Relaxed point defects in Ta3SiC2 (P63/mmc)

Each is one defect in a periodic cell, named by the atoms that it adds and removes. Nearby atoms may have rearranged, and its site needn't be the most stable one. Unless it was free, the lattice is the bulk crystal's, which may come from another functional.

One C vacancy (C35Si18Ta54), relaxed in r2SCAN:
107
Lattice="-9.4643 0 0 4.7322 -8.1964 0 0 0 17.8127" pbc="T T T"
Ta -4.732 -2.729 0
Ta -6.307 -0.001 0
Ta -3.157 -0.001 0
C -3.148 -7.289 1.294
C 0 -7.286 1.3
C 3.148 -7.289 1.294
C -1.577 -4.553 1.293
C 1.577 -4.553 1.293
C -4.732 -4.546 1.294
C -6.309 -1.821 1.3
C -3.155 -1.821 1.3
C 0 -1.822 1.293
Ta -4.732 -6.375 2.505
Ta -1.58 -6.371 2.53
Ta 1.58 -6.371 2.53
Ta -6.312 -3.647 2.53
Ta -3.153 -3.647 2.53
Ta 0 -3.643 2.518
Ta -7.892 -0.91 2.53
Ta -4.732 -0.911 2.543
Ta -1.573 -0.91 2.53
Si -4.732 -8.161 4.462
Si -1.591 -8.189 4.46
Si 1.591 -8.189 4.46
Si -6.279 -5.482 4.462
Si -3.185 -5.482 4.462
Si 0 -5.444 4.464
Si -4.732 -2.747 4.46
Si -1.56 -2.742 4.464
Si 1.56 -2.742 4.464
Ta -1.587 -6.382 6.384
Ta 1.587 -6.382 6.384
Ta -6.298 -3.648 6.384
Ta -3.166 -3.648 6.384
Ta 0 -3.643 6.428
Ta -7.886 -0.898 6.384
Ta -4.732 -0.911 6.369
Ta -1.579 -0.898 6.384
Ta -4.732 -6.375 6.45
C -3.146 -7.291 7.616
C 0 -7.289 7.607
C 3.146 -7.291 7.616
C -1.593 -4.563 7.631
C 1.593 -4.563 7.631
C -4.732 -4.543 7.616
C -6.307 -1.82 7.607
C -3.158 -1.82 7.607
C 0 -1.803 7.631
Ta -1.59 -8.189 8.91
Ta 1.59 -8.189 8.91
Ta 0 -5.475 8.924
Ta -3.127 -5.448 8.887
Ta 3.127 -5.448 8.887
Ta -7.877 -2.726 8.924
Ta -4.732 -2.747 8.91
Ta -1.587 -2.726 8.924
Ta 0 -0.032 8.887
C -1.572 -6.384 10.205
C 1.572 -6.384 10.205
C -6.305 -3.634 10.205
C -3.16 -3.634 10.205
C 0 -3.643 10.212
C -7.877 -0.911 10.205
C -4.732 -0.911 10.195
C -1.588 -0.911 10.205
Ta -3.132 -7.299 11.422
Ta 0 -7.289 11.428
Ta 3.132 -7.299 11.422
Ta -1.591 -4.561 11.42
Ta 1.591 -4.561 11.42
Ta -4.732 -4.527 11.422
Ta -6.306 -1.82 11.428
Ta -3.158 -1.82 11.428
Ta 0 -1.806 11.42
Si -1.611 -8.177 13.332
Si 1.611 -8.177 13.332
Si -4.732 -2.771 13.332
Si -4.732 -8.169 13.352
Si -6.286 -5.478 13.352
Si -3.179 -5.478 13.352
Si 0 -5.46 13.355
Si -1.574 -2.734 13.355
Si 1.574 -2.734 13.355
Ta -3.16 -7.282 15.293
Ta 0 -7.285 15.276
Ta 3.16 -7.282 15.293
Ta -4.732 -4.56 15.293
Ta -1.58 -4.555 15.285
Ta 1.58 -4.555 15.285
Ta -6.311 -1.822 15.276
Ta -3.154 -1.822 15.276
Ta 0 -1.819 15.285
C -4.732 -6.375 16.519
C -1.574 -6.376 16.515
C 1.574 -6.376 16.515
C -6.31 -3.639 16.515
C -3.154 -3.639 16.515
C 0 -3.643 16.516
C -7.884 -0.913 16.515
C -4.732 -0.911 16.51
C -1.58 -0.913 16.515
Ta -3.154 -5.464 17.81
Ta 0 -5.465 17.81
Ta 3.154 -5.464 17.81
Ta -7.886 -2.732 17.81
Ta -1.578 -2.732 17.81
Ta 0 0 17.81
